Relaxed point defects in AgCu2AsS4 (I-42m)

Each is one defect in a periodic cell, named by the atoms that it adds and removes. Nearby atoms may have rearranged, and its site needn't be the most stable one. Unless it was free, the lattice is the bulk crystal's, which may come from another functional.

P in place of one S atom (Ag6As6Cu12PS23, charge -1), relaxed in r2SCAN:
48
Lattice="2.7652 -8.2955 -5.0862 2.7652 8.2955 -5.0862 8.2955 -2.7652 5.0862" pbc="T T T"
Ag 5.514 0.004 -10.14
Cu 5.544 -2.747 -7.614
Cu 8.289 0.016 -7.599
Cu 5.538 2.75 -7.565
S 9.81 -1.277 -6.495
P 6.852 1.306 -6.516
S 4.241 4.283 -6.476
S 6.796 -4.29 -6.449
S 4.265 -1.277 -6.399
As 5.595 0.065 -5.153
As 5.523 -5.521 -5.088
Ag 8.278 -2.73 -5.09
As 11.039 -0.027 -5.087
Ag 2.781 2.75 -5.078
Ag 8.217 2.717 -5.123
As 5.496 5.517 -5.081
S 6.805 -6.767 -3.755
S 4.273 -4.272 -3.736
S 9.814 -4.265 -3.726
S 6.754 -1.252 -3.725
S 12.344 -1.21 -3.69
S 4.275 1.222 -3.726
S 9.803 1.245 -3.727
S 6.776 4.292 -3.709
S 4.303 6.808 -3.696
Cu 2.764 -0.024 -2.558
Cu 8.285 -0.021 -2.567
Cu 5.53 2.743 -2.568
Cu 8.295 -5.528 -2.541
Cu 5.533 -2.781 -2.547
Cu 11.118 -2.768 -2.549
S 9.543 -7.061 -1.358
S 4.01 -1.546 -1.358
S 9.568 -1.527 -1.375
S 1.513 1.498 -1.359
S 7.045 1.506 -1.382
S 7.024 -4.039 -1.338
S 9.565 4.007 -1.346
Ag 11.023 -5.534 -0.01
As 8.293 -2.758 -0.019
Ag 5.524 -0.021 -0.027
As 8.283 2.764 0.001
S 9.53 -4.001 1.362
S 7.054 -1.508 1.36
S 9.559 1.534 1.363
Cu 8.281 -5.53 2.514
Cu 5.553 -2.788 2.534
Cu 8.318 0.004 2.547

P in place of one S atom (Ag6As6Cu12PS23, charge +1), loosely relaxed in r2SCAN:
48
Lattice="2.7652 -8.2955 -5.0862 2.7652 8.2955 -5.0862 8.2955 -2.7652 5.0862" pbc="T T T"
Cu 5.516 -2.775 -7.523
Cu 8.399 -0.069 -7.539
S 9.909 -1.441 -6.559
S 6.772 -4.299 -6.358
S 4.322 -1.212 -6.399
S 4.123 4.365 -6.392
P 7.479 1.181 -5.898
Ag 2.821 -2.914 -5.156
As 10.965 -0.049 -5.201
As 5.52 -5.586 -5.048
Ag 8.339 -2.733 -5.049
As 5.654 -0.097 -4.957
Ag 2.798 2.683 -5.024
As 5.4 5.643 -5.011
S 8.784 1.217 -4.306
S 12.304 -1.21 -3.787
S 6.802 -6.799 -3.702
S 4.295 -4.314 -3.653
S 9.907 -4.274 -3.732
S 4.332 1.205 -3.704
S 6.659 -1.502 -3.591
S 6.508 4.32 -3.625
S 4.176 6.899 -3.621
Cu 2.394 -5.061 -2.885
Cu 8.451 -5.648 -2.647
Cu 11.165 -2.731 -2.557
Cu 8.147 -0.155 -2.572
Cu 2.81 -0.027 -2.539
Cu 5.454 2.657 -2.401
Cu 5.45 -2.91 -2.274
S 7.272 -4.051 -1.469
S 9.6 -7.161 -1.433
S 9.634 -1.438 -1.442
S 1.524 1.448 -1.352
S 9.473 4.049 -1.424
S 4.002 -1.51 -1.28
S 7.048 1.485 -1.324
Ag 5.349 -4.689 -0.175
As 8.407 -2.724 -0.084
Ag 5.563 -0.022 0.04
As 8.331 2.729 0.002
Ag 10.993 5.491 -0.041
S 9.695 -4.004 1.234
S 7.13 -1.552 1.325
S 9.629 1.511 1.37
Cu 5.555 -2.865 2.242
Cu 8.41 -0.045 2.486
Cu 8.568 -4.996 2.84

P in place of one S atom (Ag6As6Cu12PS23, atomic moments summing to 0.8 μB), loosely relaxed in r2SCAN:
48
Lattice="2.7652 -8.2955 -5.0862 2.7652 8.2955 -5.0862 8.2955 -2.7652 5.0862" pbc="T T T"
Ag 5.506 0.026 -10.123
Cu 5.542 -2.734 -7.598
Cu 8.288 0.028 -7.582
S 6.797 -4.297 -6.452
S 9.816 -1.279 -6.477
P 6.839 1.307 -6.497
S 4.264 -1.262 -6.405
S 4.256 4.248 -6.429
As 5.535 -5.535 -5.1
Ag 8.274 -2.746 -5.088
As 11.031 0.01 -5.099
As 5.562 0.054 -5.112
Ag 8.215 2.723 -5.105
As 5.514 5.532 -5.073
Ag 2.746 2.751 -5.039
S 6.8 -6.768 -3.738
S 4.296 -4.253 -3.746
S 9.804 -4.26 -3.719
S 6.778 -1.242 -3.723
S 12.297 -1.201 -3.685
S 4.263 1.224 -3.707
S 9.771 1.26 -3.726
S 6.766 4.294 -3.702
S 4.299 6.805 -3.69
Cu 2.754 -0.039 -2.551
Cu 5.54 2.729 -2.556
Cu 2.811 -5.516 -2.543
Cu 8.29 -5.509 -2.533
Cu 5.568 -2.772 -2.544
Cu 11.104 -2.773 -2.54
Cu 8.301 -0.029 -2.542
Cu 11.033 2.718 -2.512
S 9.543 -7.045 -1.36
S 4.017 -1.545 -1.36
S 1.51 1.493 -1.358
S 7.049 1.503 -1.364
S 7.027 -4.033 -1.321
S 9.563 -1.536 -1.344
S 9.556 4.014 -1.319
Ag 11.026 -5.527 0.004
As 8.289 -2.763 0.015
Ag 5.523 -0.02 -0.023
As 8.278 2.763 0.023
S 9.511 -4.032 1.389
S 7.053 -1.499 1.369
S 9.553 1.543 1.389
Cu 5.56 -2.788 2.533
Cu 8.316 0.009 2.557

Ni in place of one Cu atom (Ag6As6Cu11NiS24, charge +1, atomic moments summing to 1.8 μB), loosely relaxed in r2SCAN:
48
Lattice="2.7652 -8.2955 -5.0862 2.7652 8.2955 -5.0862 8.2955 -2.7652 5.0862" pbc="T T T"
Cu 5.528 -2.76 -7.632
S 9.798 -1.249 -6.475
S 6.747 1.312 -6.467
S 4.324 4.228 -6.485
S 6.76 -4.286 -6.423
S 4.268 -1.281 -6.44
As 5.518 -5.566 -5.094
Ag 2.781 -2.791 -5.072
Ag 8.307 -2.769 -5.105
As 5.479 0.012 -5.072
Ag 2.777 2.796 -5.077
S 6.786 -1.229 -3.755
S 6.794 -6.771 -3.735
S 4.286 -4.267 -3.658
S 9.823 -4.28 -3.739
S 12.286 -1.27 -3.721
S 9.787 1.233 -3.722
S 4.26 1.255 -3.702
S 6.783 4.264 -3.713
S 4.286 6.781 -3.715
Ni 2.737 -5.54 -2.627
Cu 8.301 -5.52 -2.557
Cu 5.51 -8.245 -2.533
Cu 11.067 -2.779 -2.526
Cu 5.564 -2.748 -2.539
Cu 2.746 -0.025 -2.539
Cu 8.283 -0.025 -2.524
Cu 11.082 2.709 -2.539
Cu 5.526 2.77 -2.523
Cu 8.293 5.516 -2.54
S 9.557 -7.043 -1.373
S 7.057 -4.015 -1.378
S 1.5 1.498 -1.384
S 7.044 1.512 -1.373
S 9.575 4.002 -1.362
S 4.03 -1.506 -1.346
S 9.562 -1.517 -1.343
As 8.269 -8.261 -0.028
Ag 5.564 -5.518 -0.003
As 2.803 -2.754 0.02
As 8.297 -2.764 0.006
Ag 5.547 0.006 -0.005
As 8.298 2.759 -0.006
Ag 11.052 5.532 -0.004
S 9.539 -4.031 1.359
S 7.05 -1.517 1.359
S 9.554 1.519 1.355
Cu 8.302 0.004 2.534

Ni in place of one Cu atom (Ag6As6Cu11NiS24, atomic moments summing to 1 μB), loosely relaxed in r2SCAN:
48
Lattice="2.7652 -8.2955 -5.0862 2.7652 8.2955 -5.0862 8.2955 -2.7652 5.0862" pbc="T T T"
Cu 5.536 -2.747 -7.636
S 6.808 -4.282 -6.484
S 9.783 -1.232 -6.482
S 6.73 1.334 -6.474
S 4.286 4.184 -6.452
S 4.261 -1.276 -6.434
As 5.531 -5.517 -5.125
Ag 8.3 -2.764 -5.109
Ag 13.8 -2.775 -5.078
As 5.49 0.016 -5.086
As 5.52 5.532 -5.077
Ag 2.799 -2.813 -5.049
S 6.788 -6.752 -3.756
S 4.301 -4.318 -3.655
S 9.827 -4.266 -3.735
S 6.778 -1.232 -3.748
S 12.328 -1.233 -3.706
S 4.266 1.24 -3.704
S 9.789 1.231 -3.742
S 6.79 4.288 -3.736
S 4.301 6.814 -3.703
Ni 2.743 -5.501 -2.578
Cu 8.3 -5.521 -2.565
Cu 5.562 2.754 -2.566
Cu 5.507 -8.213 -2.519
Cu 5.555 -2.764 -2.541
Cu 11.091 -2.757 -2.545
Cu 2.746 -0.027 -2.53
Cu 8.293 -0.032 -2.531
Cu 11.087 2.691 -2.543
Cu 8.284 5.526 -2.528
S 9.55 -7.036 -1.36
S 7.053 -4.019 -1.376
S 1.504 1.498 -1.372
S 7.048 1.499 -1.37
S 9.57 3.992 -1.375
S 4.02 -1.523 -1.348
S 9.564 -1.534 -1.346
As 8.291 -8.294 -0.014
Ag 5.552 -5.53 -0.02
As 8.294 -2.774 0.011
Ag 5.532 -0.003 -0.005
Ag 11.028 0.006 0.028
As 8.295 2.766 -0.009
S 9.539 -4.037 1.369
S 7.049 -1.521 1.368
S 9.539 1.536 1.375
Cu 8.3 0 2.549

Ni in place of one Cu atom (Ag6As6Cu11NiS24, charge +2, atomic moments summing to 2.7 μB), relaxed in r2SCAN:
48
Lattice="2.7652 -8.2955 -5.0862 2.7652 8.2955 -5.0862 8.2955 -2.7652 5.0862" pbc="T T T"
Cu 5.524 -2.772 -7.632
Ni 5.555 2.746 -7.513
S 4.271 -1.273 -6.461
S 6.83 1.198 -6.468
S 4.253 4.292 -6.503
S 6.758 -4.279 -6.406
S 9.84 -1.279 -6.429
As 5.508 -5.572 -5.096
Ag 2.773 -2.76 -5.095
Ag 8.298 -2.761 -5.09
Ag 13.805 -2.749 -5.084
As 5.5 -0.02 -5.07
Ag 2.792 2.793 -5.096
S 6.792 -6.77 -3.724
S 4.217 -4.308 -3.701
S 9.843 -4.254 -3.733
S 6.755 -1.266 -3.72
S 12.355 -1.192 -3.696
S 9.779 1.244 -3.729
S 4.273 1.253 -3.717
S 6.771 4.27 -3.72
S 4.279 6.767 -3.732
Cu 5.588 -8.328 -2.56
Cu 8.306 -5.494 -2.567
Cu 2.748 -0.019 -2.557
Cu 11.035 2.766 -2.559
Cu 8.296 5.511 -2.551
Cu 5.494 -2.791 -2.54
Cu 11.12 -2.744 -2.549
Cu 8.277 -0.027 -2.535
Cu 5.518 2.773 -2.51
S 9.559 -7.023 -1.388
S 7.03 -4.028 -1.379
S 9.566 -1.512 -1.356
S 1.491 1.486 -1.385
S 7.039 1.51 -1.374
S 4.025 -1.5 -1.346
S 9.565 4.025 -1.348
As 8.297 -8.245 -0.021
Ag 5.524 -5.534 -0.008
As 2.78 -2.754 0.004
As 8.287 -2.758 -0.021
Ag 5.55 0.007 0.006
As 8.296 2.768 -0.01
S 9.532 -4.02 1.337
S 9.557 1.513 1.345
S 7.054 -1.521 1.357
Cu 8.307 0.011 2.532

Ni in place of one Cu atom (Ag12As12Cu23NiS48, charge -1), relaxed in r2SCAN:
96
Lattice="-8.2955 -8.2955 -5.0862 -8.2955 8.2955 5.0862 -5.5303 5.5303 -10.1723" pbc="T T T"
S -15.256 -1.218 -13.863
Ni -13.87 0.019 -12.725
S -12.643 -1.394 -11.585
S -15.057 1.421 -11.58
S -9.557 1.515 -11.536
Ag -11.055 -5.527 -10.169
As -13.788 -2.744 -10.171
Ag -11.053 -0.041 -10.185
As -19.362 2.778 -10.16
As -13.879 2.751 -10.169
As -8.296 2.76 -10.17
Ag -16.595 5.539 -10.16
Ag -11.07 5.513 -10.173
S -9.547 -1.516 -8.79
S -18.105 1.522 -8.802
S -12.57 1.519 -8.828
S -7.03 1.52 -8.795
S -20.599 4.034 -8.783
S -15.097 4.048 -8.771
S -9.523 4.029 -8.808
S -12.573 7.046 -8.805
S -18.108 7.054 -8.829
Cu -11.059 2.77 -7.655
Cu -11.068 -2.777 -7.615
Cu -13.824 0.017 -7.641
Cu -8.286 0.004 -7.622
Cu -16.619 2.79 -7.605
Cu -5.52 2.776 -7.606
Cu -13.824 5.547 -7.609
Cu -19.412 5.615 -7.591
Cu -8.253 5.568 -7.642
Cu -16.602 8.297 -7.634
Cu -11.054 8.294 -7.637
S -12.317 -1.246 -6.454
S -9.811 1.258 -6.452
S -12.305 4.279 -6.454
S -9.799 6.779 -6.461
S -9.814 -4.289 -6.429
S -6.782 -1.268 -6.449
S -15.352 1.26 -6.449
S -17.876 4.318 -6.439
S -6.773 4.295 -6.43
S -15.346 6.797 -6.431
S -12.303 9.808 -6.445
Ag -13.82 -2.769 -5.09
Ag -8.298 -2.766 -5.07
As -11.063 -0.004 -5.088
As -5.533 -0.019 -5.083
Ag -13.824 2.768 -5.098
Ag -8.283 2.768 -5.106
As -16.599 5.533 -5.078
As -11.055 5.535 -5.094
Ag -13.826 8.312 -5.086
Ag -8.308 8.307 -5.085
Ag -13.821 13.82 -5.086
S -6.891 -4.329 -3.665
S -9.823 -1.263 -3.708
S -4.308 -1.287 -3.714
S -15.325 -1.249 -3.725
S -6.801 1.23 -3.735
S -12.312 1.254 -3.728
S -4.273 4.249 -3.691
S -15.347 4.267 -3.723
S -9.797 4.282 -3.736
S -12.31 6.789 -3.733
S -6.782 6.783 -3.727
Cu -2.781 -0.029 -2.553
Cu -11.039 2.761 -2.558
Cu -13.825 5.521 -2.561
Cu -11.036 -2.804 -2.519
Cu -5.586 -2.826 -2.544
Cu -13.812 -0.005 -2.531
Cu -8.302 -0.024 -2.534
Cu -5.55 2.743 -2.549
Cu -16.592 2.752 -2.526
Cu -8.287 5.525 -2.549
Cu -11.052 8.289 -2.539
S -12.559 -1.527 -1.353
S -15.062 1.512 -1.351
S -9.541 1.508 -1.362
S -4.044 1.483 -1.386
S -12.541 4.03 -1.392
S -7.045 4.011 -1.363
S -9.54 7.036 -1.356
S -12.57 9.536 -1.35
S -7.058 -1.524 -1.332
As -2.764 2.719 0
As -13.839 2.813 0.006
As -8.301 2.766 0.003
Ag -11.064 5.538 0.001
As -8.297 8.298 0.004
S -4.016 4.01 1.344
S -9.549 4.021 1.367
S -9.555 9.536 1.368
Cu -8.281 5.532 2.546
S -9.803 6.779 3.73

One S vacancy (Ag6As6Cu12S23), loosely relaxed in r2SCAN:
47
Lattice="2.7652 -8.2955 -5.0862 2.7652 8.2955 -5.0862 8.2955 -2.7652 5.0862" pbc="T T T"
Cu 5.539 -2.701 -7.586
S 6.757 -4.306 -6.443
S 9.822 -1.379 -6.429
S 4.328 -1.211 -6.368
S 4.157 4.249 -6.38
As 5.679 0.199 -5.173
As 5.494 -5.55 -5.107
Ag 2.801 -2.776 -5.067
Ag 13.783 -2.797 -5.07
As 5.505 5.499 -5.1
Ag 8.185 -2.763 -5.024
Ag 2.72 2.698 -4.943
S 6.808 -6.685 -3.665
S 4.33 -4.274 -3.668
S 9.85 -4.205 -3.735
S 6.726 -1.221 -3.742
S 12.298 -1.217 -3.731
S 4.252 1.169 -3.7
S 9.737 1.176 -3.744
S 6.685 4.191 -3.706
S 4.306 6.79 -3.71
Cu 6.02 -8.579 -2.941
Cu 2.454 -5.063 -2.922
Cu 10.985 2.7 -2.573
Cu 8.288 5.425 -2.62
Cu 8.408 -5.474 -2.531
Cu 11.144 -2.753 -2.47
Cu 5.545 -2.715 -2.523
Cu 2.73 -0.077 -2.549
Cu 8.226 -0.055 -2.543
Cu 5.469 2.644 -2.496
S 9.567 -7.049 -1.382
S 7.074 -3.985 -1.407
S 4.003 -1.549 -1.363
S 1.483 1.455 -1.357
S 9.57 -1.51 -1.343
S 7.026 1.466 -1.35
S 9.543 3.978 -1.338
As 8.274 -8.302 -0.055
As 8.314 -2.754 -0.011
Ag 5.447 0.007 0.047
As 8.263 2.75 0.022
Ag 5.801 -5.238 0.303
S 9.498 -4.062 1.362
S 7.037 -1.53 1.352
S 9.546 1.559 1.409
Cu 8.326 -0.022 2.529

One S vacancy (Ag6As6Cu12S23), relaxed in HSE06:
47
Lattice="2.7652 -8.2955 -5.0862 2.7652 8.2955 -5.0862 8.2955 -2.7652 5.0862" pbc="T T T"
Cu 5.507 -2.707 -7.552
S 6.747 -4.319 -6.42
S 9.817 -1.337 -6.391
S 4.202 4.242 -6.358
S 4.35 -1.174 -6.336
As 5.699 0.221 -5.172
As 5.501 -5.541 -5.111
Ag 13.781 -2.812 -5.06
Ag 2.819 -2.739 -5.08
As 5.509 5.488 -5.1
Ag 8.168 -2.758 -5.009
Ag 2.746 2.687 -4.923
S 9.852 -4.235 -3.778
S 6.706 -1.194 -3.757
S 12.256 -1.217 -3.765
S 9.761 1.18 -3.78
S 6.79 -6.681 -3.719
S 4.348 -4.283 -3.713
S 4.285 1.155 -3.71
S 6.696 4.218 -3.744
S 4.309 6.741 -3.736
Cu 5.98 -8.561 -2.931
Cu 2.499 -5.129 -2.908
Cu 2.74 -0.054 -2.552
Cu 11.015 2.703 -2.568
Cu 8.284 5.451 -2.587
Cu 8.379 -5.469 -2.537
Cu 11.116 -2.787 -2.472
Cu 5.544 -2.7 -2.53
Cu 8.253 -0.074 -2.533
Cu 5.478 2.66 -2.507
S 7.091 -3.964 -1.371
S 9.538 -7.057 -1.346
S 3.975 -1.563 -1.329
S 9.559 -1.525 -1.299
S 1.493 1.483 -1.31
S 7.061 1.492 -1.325
S 9.529 3.961 -1.324
As 8.27 -8.293 -0.051
As 8.311 -2.754 0.002
Ag 5.477 0.003 0.029
As 8.271 2.748 0.013
Ag 5.729 -5.311 0.209
S 9.489 -4.036 1.34
S 7.048 -1.546 1.332
S 9.53 1.567 1.371
Cu 8.312 -0.017 2.529

One Cu vacancy (Ag6As6Cu11S24, charge -1), loosely relaxed in HSE06:
47
Lattice="2.7652 -8.2955 -5.0862 2.7652 8.2955 -5.0862 8.2955 -2.7652 5.0862" pbc="T T T"
Cu 5.538 -2.769 -7.643
Cu 8.275 0.028 -7.591
S 6.647 1.225 -6.492
S 4.404 4.278 -6.499
S 6.786 -4.305 -6.428
S 4.272 -1.286 -6.394
S 9.813 -1.232 -6.426
Ag 8.183 2.719 -5.168
Ag 2.842 2.82 -5.164
As 5.532 -5.508 -5.069
Ag 8.29 -2.764 -5.085
As 5.541 -0.018 -5.114
As 11.044 -0.009 -5.061
Ag 2.798 -2.844 -5.008
Ag 13.753 -2.658 -5.027
S 6.783 -6.759 -3.762
S 4.308 1.223 -3.778
S 9.789 1.267 -3.787
S 6.75 4.329 -3.772
S 4.286 6.799 -3.769
S 4.287 -4.41 -3.692
S 9.845 -4.302 -3.743
S 6.753 -1.241 -3.741
S 12.294 -1.1 -3.674
Cu 5.5 -2.808 -2.581
Cu 11.123 -2.756 -2.586
Cu 2.78 -0.002 -2.556
Cu 8.316 -0.018 -2.554
Cu 5.545 2.752 -2.574
Cu 8.287 -5.53 -2.523
Cu 11.076 2.718 -2.494
Cu 8.292 5.531 -2.545
S 9.523 -7.067 -1.311
S 7.049 -3.999 -1.324
S 4.015 -1.526 -1.326
S 9.557 -1.546 -1.328
S 1.554 1.526 -1.331
S 7.073 1.528 -1.344
S 9.55 4.009 -1.316
As 2.724 -2.75 -0.029
As 8.303 -2.768 0.001
Ag 5.535 0 -0.001
As 8.302 2.767 -0.004
S 9.52 -4.001 1.345
S 7.079 -1.528 1.34
S 9.536 1.52 1.312
Cu 8.308 0.004 2.576

One Cu vacancy (Ag6As6Cu11S24, atomic moments summing to 0.9 μB), loosely relaxed in HSE06:
47
Lattice="2.7652 -8.2955 -5.0862 2.7652 8.2955 -5.0862 8.2955 -2.7652 5.0862" pbc="T T T"
Cu 5.541 -2.775 -7.643
Cu 8.277 0.016 -7.593
S 6.654 1.224 -6.498
S 4.397 4.278 -6.518
S 6.789 -4.3 -6.418
S 4.272 -1.295 -6.402
S 9.813 -1.241 -6.426
Ag 8.181 2.724 -5.164
Ag 2.854 2.823 -5.165
As 5.533 -5.509 -5.063
Ag 8.293 -2.754 -5.069
As 5.545 -0.017 -5.125
As 11.048 -0.014 -5.058
Ag 2.802 -2.83 -4.991
Ag 13.766 -2.653 -5.003
S 6.783 -6.773 -3.762
S 4.307 1.223 -3.781
S 9.785 1.268 -3.79
S 6.745 4.328 -3.78
S 4.286 6.79 -3.767
S 4.284 -4.413 -3.688
S 9.84 -4.306 -3.738
S 6.747 -1.243 -3.739
S 12.296 -1.103 -3.665
Cu 5.496 -2.804 -2.572
Cu 11.122 -2.759 -2.577
Cu 2.777 0.008 -2.554
Cu 8.311 -0.015 -2.556
Cu 5.541 2.762 -2.576
Cu 8.289 -5.544 -2.516
Cu 11.071 2.731 -2.501
Cu 8.288 5.527 -2.546
S 7.068 1.533 -1.355
S 9.534 -7.067 -1.298
S 7.042 -4.008 -1.336
S 4.016 -1.512 -1.33
S 9.558 -1.538 -1.331
S 1.546 1.522 -1.328
S 9.556 4.021 -1.306
As 2.72 -2.752 -0.049
As 8.299 -2.768 -0.015
Ag 5.553 0.005 0.003
As 8.3 2.771 -0.007
S 9.516 -3.996 1.343
S 7.075 -1.534 1.339
S 9.535 1.512 1.307
Cu 8.307 0 2.573

As in place of one Ag atom (Ag5As7Cu12S24), relaxed in r2SCAN:
48
Lattice="2.7652 -8.2955 -5.0862 2.7652 8.2955 -5.0862 8.2955 -2.7652 5.0862" pbc="T T T"
S 6.574 -1.021 -9.031
Cu 5.486 -2.592 -7.677
S 9.732 -1.231 -6.654
S 6.89 -4.112 -6.596
S 4.371 4.166 -6.51
S 6.777 1.266 -6.399
S 4.227 -1.238 -6.335
As 5.687 -5.365 -5.142
Ag 8.368 -2.687 -5.11
Ag 2.845 2.771 -5.104
As 5.539 0.018 -5.037
As 5.527 5.388 -4.964
S 6.848 -6.724 -3.806
S 12.309 -1.346 -3.832
S 6.98 4.053 -3.829
S 4.316 -4.29 -3.739
S 9.818 -4.252 -3.72
S 6.788 -1.274 -3.715
S 4.29 1.224 -3.659
S 9.834 1.181 -3.651
Cu 5.437 -8.176 -2.716
Cu 2.792 -5.64 -2.657
Cu 8.332 -5.551 -2.554
Cu 5.593 2.767 -2.554
Cu 8.23 5.456 -2.57
Cu 5.539 -2.83 -2.513
Cu 11.086 -2.753 -2.492
Cu 2.815 -0.11 -2.454
Cu 8.241 -0.019 -2.486
Cu 11.098 2.722 -2.442
S 9.576 -7.068 -1.368
S 7.102 -4.029 -1.388
S 1.718 1.628 -1.401
S 4.032 -1.651 -1.307
S 9.565 -1.505 -1.302
S 6.959 1.425 -1.283
S 9.474 3.898 -1.312
As 8.191 -8.286 -0.109
Ag 5.744 -5.668 -0.051
As 8.328 -2.8 0.041
Ag 5.503 -0.184 0.042
Ag 11.007 -5.559 0.057
As 8.212 2.665 0.068
S 9.552 -4.04 1.447
S 7.104 -1.569 1.435
S 9.585 1.523 1.381
Cu 8.355 0.002 2.55
As 8.186 -2.612 4.813

As in place of one Ag atom (Ag5As7Cu12S24), loosely relaxed in HSE06:
48
Lattice="2.7652 -8.2955 -5.0862 2.7652 8.2955 -5.0862 8.2955 -2.7652 5.0862" pbc="T T T"
S 6.546 -0.982 -9.072
Cu 5.485 -2.574 -7.673
S 9.769 -1.197 -6.595
S 6.849 -4.144 -6.544
S 4.393 4.172 -6.505
S 6.747 1.254 -6.357
S 4.239 -1.221 -6.301
As 5.688 -5.381 -5.129
Ag 8.358 -2.701 -5.117
Ag 2.862 2.776 -5.111
Ag 2.732 -2.8 -5.001
As 5.528 0.02 -5.025
As 5.524 5.378 -4.953
S 12.289 -1.351 -3.915
S 6.847 -6.704 -3.828
S 4.361 -4.309 -3.762
S 9.829 -4.283 -3.751
S 6.778 -1.25 -3.75
S 6.969 4.071 -3.841
S 9.874 1.135 -3.708
S 4.3 1.211 -3.665
Cu 5.422 -8.158 -2.703
Cu 2.792 -5.654 -2.674
Cu 5.594 2.776 -2.55
Cu 8.239 5.465 -2.571
Cu 8.331 -5.535 -2.537
Cu 5.536 -2.799 -2.505
Cu 11.088 -2.77 -2.502
Cu 8.256 -0.029 -2.493
Cu 2.792 -0.101 -2.439
Cu 11.099 2.715 -2.45
S 9.56 -7.076 -1.336
S 7.119 -3.995 -1.347
S 3.996 -1.666 -1.286
S 9.564 -1.526 -1.28
S 6.996 1.441 -1.261
S 1.702 1.643 -1.348
S 9.456 3.885 -1.282
As 8.226 -8.299 -0.111
Ag 5.745 -5.667 -0.038
As 8.336 -2.793 0.036
Ag 5.492 -0.185 0.016
As 8.224 2.654 0.075
S 9.529 -4.022 1.407
S 7.119 -1.577 1.392
S 9.571 1.528 1.368
Cu 8.345 -0.003 2.548
As 8.172 -2.634 4.749

One interstitial Cu atom (Ag6As6Cu13S24, charge -1), loosely relaxed in r2SCAN:
49
Lattice="2.7652 -8.2955 -5.0862 2.7652 8.2955 -5.0862 8.2955 -2.7652 5.0862" pbc="T T T"
Cu 5.553 -2.601 -7.73
Cu 5.565 2.71 -7.574
S 6.674 -4.289 -6.578
S 4.274 -1.328 -6.367
S 4.306 4.262 -6.434
S 6.845 1.246 -6.344
S 9.761 -1.226 -6.158
As 5.443 -5.575 -5.214
Ag 2.858 2.525 -5.218
Ag 8.036 -2.886 -5.077
As 5.547 -0.037 -5.059
Ag 8.392 2.699 -4.91
As 11.128 0.239 -4.753
S 9.894 -4.056 -3.858
S 4.191 -4.332 -3.823
S 4.351 6.917 -3.751
S 6.81 -6.728 -3.749
S 6.741 -1.295 -3.654
S 4.329 1.22 -3.684
S 6.831 4.377 -3.698
S 12.289 -1.3 -3.528
S 9.63 1.182 -3.331
Cu 8.39 -5.404 -2.791
Cu 5.501 -2.918 -2.601
Cu 2.754 -0.079 -2.605
Cu 5.566 2.851 -2.581
Cu 5.639 -8.246 -2.46
Cu 11.03 2.748 -2.467
Cu 8.253 -8.27 -2.41
Cu 11.081 -2.793 -2.37
Cu 8.069 -0.073 -2.288
S 9.887 -6.885 -1.986
S 1.462 1.476 -1.542
S 6.991 -4.19 -1.444
S 4.024 -1.592 -1.425
S 9.558 4.136 -1.379
S 9.436 -1.623 -1.331
S 6.924 1.598 -1.25
Ag 10.885 -5.67 -0.076
As 8.323 2.876 -0.051
Ag 11.02 -10.895 0.019
As 8.208 -2.933 -0.02
As 2.757 -2.747 0.009
Ag 5.445 -0.106 -0.045
S 9.812 1.647 1.04
S 9.531 -4.138 1.345
S 7.102 -1.488 1.353
Cu 8.605 0.054 2.107
Cu 5.508 -2.594 2.615

One interstitial Cu atom (Ag6As6Cu13S24, atomic moments summing to 0.8 μB), relaxed in r2SCAN:
49
Lattice="2.7652 -8.2955 -5.0862 2.7652 8.2955 -5.0862 8.2955 -2.7652 5.0862" pbc="T T T"
Cu 5.555 -2.658 -7.726
Cu 5.556 2.73 -7.585
S 6.706 -4.302 -6.569
S 4.301 4.284 -6.459
S 4.308 -1.287 -6.42
S 6.84 1.248 -6.388
S 9.724 -1.33 -6.237
As 5.475 -5.56 -5.191
Ag 2.809 2.682 -5.167
Ag 2.757 -2.754 -5.064
As 5.553 -0.009 -5.081
Ag 8.045 -2.926 -5.018
Ag 8.367 2.716 -4.995
As 11.087 0.086 -4.862
S 4.237 -4.333 -3.786
S 9.858 -4.155 -3.798
S 6.806 4.331 -3.751
S 4.332 6.866 -3.759
S 6.803 -6.742 -3.723
S 6.758 -1.26 -3.679
S 4.3 1.238 -3.739
S 12.316 -1.302 -3.574
S 9.711 1.223 -3.477
Cu 8.383 -5.452 -2.651
Cu 5.527 -2.87 -2.601
Cu 2.767 -0.055 -2.621
Cu 5.546 2.816 -2.615
Cu 5.615 -8.296 -2.487
Cu 8.23 -8.311 -2.483
Cu 11.04 2.771 -2.489
Cu 11.076 -2.803 -2.433
Cu 8.161 -0.029 -2.397
S 9.776 -6.912 -1.646
S 1.491 1.454 -1.465
S 7.013 -4.106 -1.403
S 4.033 -1.562 -1.43
S 9.54 4.093 -1.379
S 9.502 -1.565 -1.349
S 6.97 1.58 -1.334
Ag 5.467 -0.033 -0.083
Ag 11.02 -10.984 0.007
As 8.252 -2.843 -0.037
As 2.766 -2.742 -0.02
As 8.3 2.838 -0.045
S 9.667 1.602 1.194
S 9.51 -4.068 1.343
S 7.077 -1.479 1.354
Cu 8.491 0.061 2.364
Cu 5.488 -2.662 2.539
